Relaxed structures from a DFT study of Mg on Ga's site at the Ga core of the 90° Shockley partial in GaAs (F-43m)

They can include metastable forms and reference structures, such as a clean host or a free molecule. Learned potentials proposed many of the starting structures, and made any amorphous part.

The defect in the dipole's cell (As288Ga287Mg, charge -1), relaxed in r2SCAN:
576
Lattice="19.6274 -19.6999 0.0151 21.968 19.6999 -0.0305 0 0 16.0337" pbc="T T T"
Ga 22.732 -15.996 0.013
As 15.679 -13.539 0.014
As 22.63 -13.541 0.007
Ga 17.996 -12.713 0.016
As 10.981 -10.266 0.022
As 17.967 -10.251 0.013
As 24.877 -10.242 0.002
Ga 20.286 -9.432 0.012
As 20.321 -6.974 0.013
As 27.186 -6.999 0.003
Ga 8.587 -6.158 0.017
Ga 29.487 -6.212 0.018
Ga 15.693 -6.135 0.004
Ga 22.64 -6.15 0.01
As 29.518 -3.777 0.004
As 8.499 -3.704 0.023
As 22.761 -3.692 0.01
Ga 3.827 -2.875 0.012
Ga 18.176 -2.863 0.007
Ga 25.088 -2.864 0.006
As 3.521 -0.413 0.032
As 18.492 -0.416 -0.006
Ga 20.832 0.419 -0.006
As 35.441 2.811 0.002
As 7.672 2.908 0.01
As 21.136 2.868 0.005
As 14.366 3.025 0.011
Ga 23.475 3.696 0.004
Ga 37.744 3.697 -0.008
Ga 16.648 3.767 0.022
As 30.603 6.095 0.015
As 16.719 6.201 0.015
As 23.582 6.153 0.003
Ga 32.943 6.94 0.002
Ga 12.153 7.023 -0.003
Ga 19.012 7.003 0.006
Ga 25.916 6.958 0.005
As 12.138 9.446 -0.001
As 19.029 9.45 0.003
As 25.945 9.422 -0.001
Ga 14.442 10.224 0.018
Ga 28.27 10.236 0.007
Ga 21.327 10.27 -0.004
As 14.41 12.65 0.041
As 21.287 12.724 -0.011
As 28.24 12.701 -0.005
Ga 16.682 13.504 -0.01
Ga 23.589 13.543 -0.013
As 23.488 16.001 -0.026
Ga 18.844 16.811 -0.024
Ga 31.811 -3.014 0.127
Ga 7.956 0.446 0.11
Ga 30.598 3.606 0.054
Ga 13.853 0.65 0.317
As 32.298 -0.66 0.469
Ga 11.649 0.613 1.462
As 12.26 -3.611 1.9
As 34.668 -0.528 1.902
As 10.983 2.955 1.946
As 16.986 -16.823 2.013
Ga 19.284 -15.989 2.015
As 19.174 -13.534 2.014
As 26.052 -13.492 1.997
Ga 14.469 -12.751 2.02
Ga 21.477 -12.712 2.011
As 14.466 -10.265 2.012
As 21.441 -10.257 2.012
As 28.305 -10.223 2.005
Ga 30.617 -9.469 2.014
Ga 9.817 -9.41 2.031
Ga 16.798 -9.432 2.018
Ga 23.743 -9.427 2.011
As 16.835 -6.961 2.022
As 23.769 -6.976 2.013
As 30.604 -7.05 2.016
As 9.828 -6.917 2.018
Ga 26.075 -6.157 2.008
Ga 12.183 -6.086 1.965
Ga 19.173 -6.148 2.018
As 5.027 -3.68 2.028
As 19.297 -3.687 2.022
As 26.174 -3.706 2.013
Ga 21.641 -2.857 2.013
Ga 28.488 -2.909 2.022
Ga 35.114 -2.921 2.003
Ga 14.691 -2.812 1.993
As 28.788 -0.457 1.997
As 21.963 -0.41 1.994
Ga 17.493 0.417 2.04
Ga 24.339 0.414 1.963
Ga 39.305 0.421 1.965
As 4.245 2.877 2.003
As 17.724 2.874 2.018
As 24.641 2.864 1.996
Ga 34.169 3.549 2.013
Ga 27.024 3.646 2.009
Ga 20.028 3.702 2.015
Ga 6.494 3.771 1.977
Ga 13.228 3.843 1.994
As 27.092 6.123 2.001
As 34.108 6.059 1.998
As 20.133 6.158 2.009
As 13.28 6.259 2.017
Ga 29.442 6.922 2.033
Ga 15.585 7.005 2.018
Ga 22.443 6.984 2.008
Ga 8.701 7.056 1.976
As 15.587 9.436 2.023
As 22.475 9.443 2.002
As 29.463 9.414 2.01
Ga 17.876 10.259 2.006
Ga 24.79 10.264 2.001
As 17.833 12.704 1.998
As 24.761 12.726 1.995
Ga 20.119 13.533 1.992
Ga 27.078 13.556 2.001
As 20.013 15.982 1.977
Ga 22.291 16.817 1.974
As 22.005 19.277 1.958
Ga 32.899 -6.276 2.076
As 32.887 -3.867 2.126
Ga 7.343 -2.802 2.058
As 15.204 -0.396 2.068
Ga 4.641 0.429 2.064
As 31.725 2.763 2.086
As 7.004 -0.343 2.192
Ga 31.112 0.361 2.287
As 11.812 -0.377 3.728
Ga 11.195 -2.763 3.937
Ga 35.842 0.389 3.868
As 20.44 -16.822 4.021
Ga 22.726 -15.986 4.021
As 15.686 -13.543 4.018
As 22.622 -13.536 4.018
Ga 18.001 -12.715 4.017
Ga 24.909 -12.704 4.013
As 10.983 -10.279 4.027
As 17.973 -10.255 4.017
As 24.87 -10.259 4.016
Ga 13.305 -9.408 4.014
Ga 20.29 -9.434 4.017
Ga 27.161 -9.438 4.011
As 20.325 -6.977 4.018
As 27.164 -7.01 4.017
As 13.327 -6.921 4
Ga 29.468 -6.261 4.015
Ga 15.678 -6.116 4.029
Ga 22.64 -6.147 4.017
Ga 8.673 -6.015 4.023
As 29.491 -3.851 4.022
As 22.758 -3.694 4.015
As 36.243 -3.75 4.008
As 15.776 -3.647 4.043
As 8.702 -3.5 4.024
Ga 3.779 -2.884 4.014
Ga 18.158 -2.851 4.028
Ga 25.079 -2.867 4.019
As 3.436 -0.427 4.004
As 25.366 -0.421 4.005
As 38.206 -0.426 3.963
Ga 1.125 0.422 3.994
Ga 20.859 0.419 4.028
Ga 27.709 0.356 4.034
As 28.154 2.808 4.034
As 35.44 2.836 4.006
As 14.3 2.88 3.975
As 21.159 2.87 4.012
As 7.584 3.009 3.994
Ga 16.594 3.694 4.015
Ga 23.496 3.694 4.005
Ga 37.753 3.696 3.985
Ga 9.862 3.834 3.952
As 16.689 6.147 4.017
As 23.6 6.159 4.004
As 9.851 6.26 3.96
Ga 32.941 6.923 4.006
Ga 12.144 7.043 4.014
Ga 18.989 6.969 4.011
Ga 25.933 6.976 4.001
As 19.013 9.421 4.006
As 25.972 9.449 3.999
As 12.134 9.466 4.014
Ga 14.444 10.223 4.033
Ga 21.312 10.251 4.005
Ga 28.304 10.285 4.005
As 21.271 12.706 3.998
As 28.308 12.774 3.996
Ga 16.69 13.509 4.008
Ga 23.571 13.527 3.995
As 23.455 15.982 3.985
Ga 18.866 16.82 3.984
Ga 31.755 -3.031 4.122
As 18.512 -0.407 4.081
Ga 14.098 0.407 4.081
Ga 30.579 3.569 4.097
As 30.602 6.069 4.057
As 14.423 12.647 4.054
Ga 8.087 0.617 4.251
As 31.411 -0.656 4.487
Ga 10.31 0.61 5.327
As 28.96 -0.516 5.921
As 34.898 -0.461 5.931
As 10.947 2.932 5.92
As 16.971 -16.824 6.028
Ga 19.273 -15.991 6.027
As 19.166 -13.535 6.027
As 26.049 -13.491 6.029
Ga 14.506 -12.718 6.022
Ga 21.47 -12.712 6.024
As 21.434 -10.258 6.025
As 14.485 -10.248 6.014
As 28.312 -10.234 6.009
Ga 9.817 -9.413 6.026
Ga 16.812 -9.428 6.022
Ga 23.736 -9.428 6.019
Ga 30.614 -9.45 6.03
As 16.848 -6.966 6.021
As 23.761 -6.98 6.024
As 30.608 -7.026 6.031
As 9.828 -6.918 6.023
Ga 19.181 -6.152 6.023
Ga 26.067 -6.163 6.022
Ga 12.173 -6.069 6.018
As 5 -3.71 6.006
As 19.303 -3.697 6.023
As 26.156 -3.722 6.026
As 12.23 -3.58 6.023
Ga 21.64 -2.865 6.02
Ga 28.447 -2.885 5.993
Ga 35.101 -2.923 6.004
Ga 7.301 -2.82 5.997
As 6.746 -0.404 6.035
As 21.946 -0.418 6.032
Ga 4.471 0.421 6.029
Ga 24.271 0.425 6.01
Ga 39.308 0.422 5.968
As 4.236 2.883 6.012
As 17.706 2.867 6.021
As 24.62 2.872 6.017
Ga 13.24 3.728 5.982
Ga 20.023 3.688 6.013
Ga 26.989 3.686 6.01
Ga 34.237 3.666 6.026
Ga 6.493 3.771 6.011
As 20.128 6.148 6.013
As 34.155 6.134 6.011
As 13.262 6.175 5.997
As 27.077 6.151 6.013
Ga 29.426 6.948 6.033
Ga 8.71 7.033 5.973
Ga 15.562 6.972 6.019
Ga 22.442 6.971 6.008
As 15.577 9.411 6.031
As 22.471 9.43 6.006
As 29.458 9.431 6.014
Ga 17.871 10.232 6.01
Ga 24.786 10.248 6.003
As 17.838 12.676 6.002
As 24.751 12.708 5.996
Ga 20.118 13.526 6.003
Ga 27.065 13.533 5.991
As 20.014 15.979 5.994
Ga 22.291 16.818 5.993
As 22.013 19.28 5.983
Ga 32.907 -6.258 6.072
As 32.881 -3.834 6.115
Ga 14.641 -2.789 6.07
Ga 17.342 0.422 6.088
As 31.912 2.785 6.111
As 14.963 -0.341 6.214
Ga 32.623 0.397 6.294
As 10.175 -0.405 7.606
Ga 10.814 -2.793 7.923
Ga 27.747 0.379 7.864
Ga 35.957 0.382 7.92
Ga 9.881 3.806 7.923
As 20.441 -16.823 8.034
Ga 22.726 -15.986 8.025
As 15.681 -13.537 8.034
As 22.628 -13.532 8.029
Ga 17.999 -12.711 8.034
Ga 24.91 -12.674 8.023
As 10.978 -10.272 8.035
As 17.966 -10.251 8.033
As 24.883 -10.232 8.025
Ga 13.309 -9.432 8.019
Ga 20.284 -9.433 8.03
Ga 27.186 -9.423 8.016
As 13.349 -6.956 8.001
As 20.315 -6.976 8.034
As 27.203 -6.98 8.022
Ga 22.632 -6.152 8.028
Ga 29.506 -6.177 8.03
Ga 8.594 -6.144 8.024
Ga 15.695 -6.145 8.029
As 36.236 -3.787 7.999
As 8.504 -3.683 8.011
As 15.816 -3.686 8.033
As 22.742 -3.697 8.031
As 29.553 -3.732 8.014
Ga 3.806 -2.888 8.021
Ga 18.176 -2.87 8.034
Ga 25.058 -2.859 8.014
As 25.375 -0.419 8
As 38.26 -0.435 7.994
Ga 1.115 0.419 8.042
Ga 7.906 0.424 7.985
Ga 20.824 0.419 8.027
As 28.153 2.826 7.998
As 35.451 2.819 8.022
As 7.644 2.892 7.985
As 21.135 2.867 8.027
As 14.373 3.007 8.014
Ga 23.474 3.696 8.019
Ga 37.757 3.705 8.012
Ga 16.653 3.759 8.021
As 30.597 6.073 8.029
As 9.845 6.23 7.967
As 16.715 6.192 8.024
As 23.582 6.154 8.018
Ga 32.932 6.934 8.01
Ga 12.147 7.003 7.994
Ga 19.01 6.995 8.018
Ga 25.915 6.963 8.019
As 12.136 9.429 8.001
As 19.024 9.441 8.019
As 25.946 9.426 8.013
Ga 14.436 10.221 8.035
Ga 28.273 10.24 8.018
Ga 21.323 10.259 8.012
As 21.281 12.712 8.008
As 28.244 12.707 8.003
Ga 16.692 13.476 8.004
Ga 23.582 13.53 8.003
As 23.473 15.985 7.997
Ga 18.857 16.799 8.001
As 3.438 -0.433 8.056
As 18.497 -0.424 8.057
Ga 30.569 3.572 8.064
As 14.408 12.654 8.064
Ga 31.866 -3.007 8.172
Ga 13.899 0.624 8.261
As 32.416 -0.618 8.626
Ga 11.638 0.637 9.219
As 34.688 -0.607 9.76
As 12.221 -3.581 9.889
As 28.713 -0.458 9.93
As 11.003 2.949 9.885
As 16.991 -16.82 10.037
Ga 19.29 -15.985 10.039
As 19.173 -13.533 10.035
As 26.059 -13.507 10.014
Ga 14.464 -12.756 10.037
Ga 21.475 -12.711 10.031
As 14.461 -10.27 10.033
As 21.44 -10.258 10.031
As 28.311 -10.255 10.015
Ga 30.619 -9.491 10.017
Ga 9.814 -9.414 10.04
Ga 16.793 -9.437 10.039
Ga 23.742 -9.429 10.031
As 30.604 -7.071 10.017
As 16.829 -6.968 10.048
As 23.766 -6.98 10.029
As 9.826 -6.922 10.024
Ga 19.166 -6.155 10.04
Ga 26.072 -6.163 10.021
Ga 12.171 -6.065 9.968
As 5.007 -3.707 10.036
As 26.157 -3.712 10.014
Ga 35.101 -3.019 10.009
Ga 21.621 -2.863 10.034
Ga 28.465 -2.915 10.014
Ga 14.655 -2.815 10.011
As 6.933 -0.432 10.041
As 21.906 -0.413 10.043
Ga 4.563 0.426 10.039
Ga 24.25 0.425 9.996
Ga 39.295 0.427 10.012
As 4.254 2.878 10.017
As 17.702 2.871 10.035
As 24.621 2.868 10.021
Ga 34.146 3.553 10.016
Ga 20.014 3.695 10.034
Ga 27.004 3.66 10.016
Ga 6.512 3.754 9.962
Ga 13.24 3.848 9.988
As 27.082 6.132 10.021
As 34.097 6.06 10.009
As 20.125 6.151 10.025
As 13.278 6.261 10.019
Ga 29.435 6.921 10.039
Ga 8.719 7.015 9.979
Ga 15.586 6.999 10.028
Ga 22.437 6.977 10.023
As 15.587 9.43 10.035
As 22.47 9.435 10.019
As 29.46 9.413 10.021
Ga 17.877 10.251 10.025
Ga 24.785 10.253 10.017
As 17.834 12.695 10.021
As 24.753 12.713 10.011
Ga 20.12 13.524 10.014
Ga 27.07 13.532 10.011
As 20.013 15.976 10.005
Ga 22.291 16.813 10.001
As 21.988 19.272 10.014
Ga 32.892 -6.293 10.108
As 19.283 -3.695 10.052
Ga 7.334 -2.894 10.06
As 15.123 -0.393 10.112
Ga 17.437 0.419 10.081
As 31.695 2.751 10.116
As 32.852 -3.869 10.198
Ga 30.988 0.367 10.345
As 11.416 -0.299 11.551
Ga 11.15 -2.723 11.921
As 38.087 -0.431 11.943
Ga 27.642 0.382 11.932
Ga 35.691 0.398 11.918
As 20.453 -16.824 12.041
Ga 22.739 -15.988 12.039
As 15.674 -13.549 12.036
As 22.624 -13.541 12.036
Ga 17.994 -12.721 12.036
Ga 24.915 -12.721 12.031
As 10.978 -10.277 12.041
As 17.967 -10.262 12.037
As 24.869 -10.277 12.031
Ga 27.163 -9.47 12.022
Ga 13.297 -9.397 12.028
Ga 20.285 -9.441 12.035
As 20.321 -6.985 12.036
As 27.154 -7.041 12.025
As 13.313 -6.904 12.009
Ga 29.465 -6.325 12.022
Ga 22.635 -6.154 12.031
Ga 8.664 -6.055 12.034
Ga 15.667 -6.109 12.049
As 29.447 -3.916 12.001
As 36.225 -3.753 12.042
As 22.748 -3.701 12.029
As 8.694 -3.55 12.024
Ga 3.794 -2.897 12.036
Ga 25.065 -2.874 12.017
As 3.468 -0.435 12.039
As 25.326 -0.423 12.008
Ga 1.138 0.421 12.031
Ga 13.851 0.42 12.031
As 28.142 2.815 12.04
As 35.415 2.847 12.007
As 14.25 2.893 12.001
As 21.14 2.869 12.036
As 7.65 3.026 12.01
Ga 16.564 3.685 12.03
Ga 23.48 3.698 12.026
Ga 37.749 3.69 11.999
Ga 9.98 3.767 11.957
As 16.681 6.142 12.032
As 9.861 6.208 11.971
As 23.591 6.159 12.025
Ga 32.937 6.926 12.022
Ga 12.146 7.034 12.024
Ga 18.983 6.964 12.028
Ga 25.925 6.975 12.022
As 19.012 9.419 12.026
As 25.965 9.445 12.019
As 12.13 9.455 12.024
Ga 14.445 10.204 12.046
Ga 21.312 10.248 12.023
Ga 28.298 10.273 12.02
As 21.274 12.704 12.018
As 28.298 12.758 12.01
Ga 16.685 13.5 12.029
Ga 23.575 13.524 12.014
As 23.465 15.98 12.006
Ga 18.847 16.818 11.998
As 15.749 -3.64 12.065
Ga 18.134 -2.851 12.052
As 18.46 -0.405 12.12
Ga 20.816 0.421 12.071
Ga 7.655 0.637 12.053
Ga 30.566 3.596 12.116
As 30.592 6.085 12.07
As 14.422 12.627 12.073
Ga 31.666 -3.048 12.197
As 31.133 -0.643 12.643
As 28.87 -0.627 13.782
Mg 11.117 0.555 13.896
As 16.963 -16.826 14.038
Ga 19.272 -15.998 14.04
As 19.161 -13.542 14.043
As 26.065 -13.508 14.043
Ga 14.503 -12.712 14.041
Ga 21.467 -12.722 14.042
As 21.43 -10.267 14.041
As 28.314 -10.258 14.022
As 14.481 -10.241 14.027
Ga 30.615 -9.469 14.048
Ga 9.816 -9.417 14.046
Ga 16.81 -9.426 14.038
Ga 23.732 -9.442 14.032
As 16.846 -6.964 14.034
As 23.752 -6.994 14.036
As 9.822 -6.924 14.043
Ga 19.181 -6.152 14.039
Ga 26.058 -6.196 14.031
Ga 12.159 -6.05 14.025
As 26.119 -3.752 14.028
As 5.019 -3.706 14.03
As 19.304 -3.697 14.036
As 12.182 -3.552 14.033
Ga 28.424 -3.027 13.994
Ga 7.348 -2.884 14.008
Ga 21.644 -2.866 14.037
Ga 35.059 -2.917 14.03
As 34.765 -0.459 13.968
As 21.963 -0.419 14.047
Ga 4.566 0.427 14.031
Ga 24.293 0.428 14.034
Ga 39.235 0.415 13.97
As 4.264 2.879 14.025
As 17.677 2.873 14.042
As 24.617 2.874 14.034
As 11 3.052 14.017
Ga 20.005 3.689 14.034
Ga 26.983 3.68 14.023
Ga 13.267 3.827 14.024
As 20.12 6.149 14.034
As 27.077 6.146 14.031
As 34.153 6.139 14.026
As 13.292 6.248 14.024
Ga 8.729 7.007 13.991
Ga 15.591 7.003 14.039
Ga 22.436 6.973 14.029
As 15.593 9.431 14.049
As 22.471 9.433 14.026
As 29.455 9.433 14.033
Ga 24.788 10.25 14.023
Ga 17.882 10.252 14.029
As 17.84 12.694 14.027
As 24.757 12.712 14.016
Ga 20.12 13.539 14.018
Ga 27.074 13.53 14.012
As 20.012 15.994 14.006
Ga 22.292 16.825 14.007
As 21.978 19.283 13.988
As 30.598 -7.048 14.05
Ga 32.898 -6.282 14.082
As 32.854 -3.862 14.133
Ga 14.592 -2.772 14.085
As 6.929 -0.419 14.085
Ga 17.245 0.437 14.095
As 31.898 2.822 14.117
Ga 34.23 3.67 14.051
Ga 6.524 3.753 14.066
Ga 29.423 6.954 14.054
As 14.806 -0.307 14.198
Ga 32.471 0.418 14.35
Ga 27.907 0.395 15.949
As 20.445 -16.827 16.041
Ga 24.91 -12.682 16.037
Ga 13.31 -9.421 16.034
Ga 27.178 -9.437 16.026
As 13.345 -6.944 16.008
As 36.218 -3.757 16.022
As 15.813 -3.675 16.028
Ga 10.819 -2.856 16.025
As 10.185 -0.497 15.964
As 25.498 -0.424 15.971
As 38.202 -0.432 16
Ga 35.863 0.347 16.011
Ga 1.154 0.418 16.026
As 28.19 2.843 16.001
Ga 9.905 3.849 16.009
As 9.847 6.264 16.018
